Relaxed structures: I4/mmm In(001) on Cmcm SrSn(111)

8 cells of In(001) on 2 of SrSn(111), with [010] along [1-10]; the film is strained by +1.1% and −4.0% in the plane and +3.4% along its normal. The learned potential PET-MAD placed the film on the substrate, for up to three pairs of terminations. DFT then relaxed up to 6 Å on each side of the interface, with the rest of the substrate held and the rest of the film rigid, and the same atoms of each slab alone.

The interface (In40Sn16Sr16), relaxed in r2SCAN+rVV10:
72
Lattice="6.5448 0 0 -2.616 12.9769 0 0 0 35.84" pbc="T T F"
Sn 5.714 4.007 6.586
Sn 1.134 10.495 6.586
Sr 5.373 0.585 6.727
Sr 0.792 7.074 6.727
Sr 2.384 3.188 7.412
Sr 4.349 9.676 7.412
Sn 4.084 6.199 7.551
Sn -0.496 12.687 7.551
Sn 3.76 0.781 9.765
Sn -0.82 7.269 9.765
Sr 5.449 3.832 9.974
Sr 0.869 10.321 9.974
Sr 2.412 6.348 10.684
Sr -2.169 12.837 10.684
Sn 2.106 2.922 10.882
Sn 4.071 9.411 10.882
Sn 3.808 3.977 13.038
Sn -0.77 10.48 13.018
Sr 3.48 0.541 13.229
Sr -1.1 7.031 13.152
Sr 2.405 9.549 13.929
Sr 0.457 3.028 13.961
Sn 2.04 6.062 14.096
Sn -2.49 12.569 14.151
Sn 3.841 7.223 16.047
Sn 1.898 0.661 16.278
Sr -1.126 10.197 16.483
Sr 3.543 3.792 16.56
Sr 0.413 6.332 17.184
Sn 0.215 2.879 17.317
Sn 2.052 9.307 17.326
Sr 2.468 12.787 17.289
In 3.71 7.218 19.038
In -0.534 12.11 19.206
In 1.974 4.529 19.555
In -0.148 8.841 19.635
In 3.436 1.842 19.658
In 5.336 4.65 19.754
In 3.403 10.528 19.766
In 0.027 1.472 19.965
In 0.718 6.431 21.69
In 1.869 12.639 21.767
In 4.002 6.303 22.029
In 1.402 3.138 22.208
In 1.547 9.479 22.151
In -1.361 12.733 22.216
In 4.654 2.987 22.261
In -1.742 9.469 22.26
In 2.807 1.343 24.522
In 6.08 1.343 24.522
In -0.301 4.587 24.522
In 2.971 4.587 24.522
In -0.137 7.832 24.522
In 3.135 7.832 24.522
In 0.027 11.076 24.522
In 3.3 11.076 24.522
In 1.252 2.957 26.913
In 4.525 2.957 26.913
In 1.417 6.201 26.913
In 4.689 6.201 26.913
In -1.692 9.445 26.913
In 1.581 9.445 26.913
In -1.528 12.69 26.913
In 1.745 12.69 26.913
In 2.807 1.338 29.322
In 6.08 1.338 29.322
In -0.301 4.583 29.322
In 2.971 4.583 29.322
In -0.137 7.827 29.322
In 3.136 7.827 29.322
In 0.027 11.071 29.322
In 3.3 11.071 29.322

The strained slab of I4/mmm In(001) alone (In40), relaxed in r2SCAN+rVV10:
40
Lattice="6.5448 0 0 -2.616 12.9769 0 0 0 23.04" pbc="T T F"
In 5.951 1.349 6.646
In 2.68 1.351 6.647
In -0.431 4.594 6.647
In 2.842 4.593 6.646
In -0.267 7.839 6.649
In 3.007 7.838 6.647
In -0.096 11.085 6.644
In 3.175 11.081 6.647
In 1.118 2.969 9.081
In 4.391 2.967 9.082
In 1.283 6.214 9.081
In 4.555 6.211 9.082
In -1.829 9.457 9.082
In 1.442 9.458 9.081
In -1.662 12.701 9.08
In 1.611 12.701 9.081
In 2.701 1.391 11.521
In 5.973 1.391 11.521
In -0.408 4.635 11.521
In 2.865 4.635 11.521
In -0.244 7.879 11.521
In 3.029 7.879 11.521
In -0.079 11.123 11.521
In 3.193 11.123 11.521
In 1.146 3.004 13.912
In 4.418 3.004 13.912
In 1.31 6.248 13.912
In 4.582 6.248 13.912
In -1.798 9.493 13.912
In 1.474 9.493 13.912
In -1.634 12.737 13.912
In 1.638 12.737 13.912
In 2.701 1.386 16.322
In 5.973 1.386 16.322
In -0.408 4.63 16.322
In 2.865 4.63 16.322
In -0.243 7.874 16.322
In 3.029 7.874 16.322
In -0.079 11.118 16.322
In 3.193 11.118 16.322
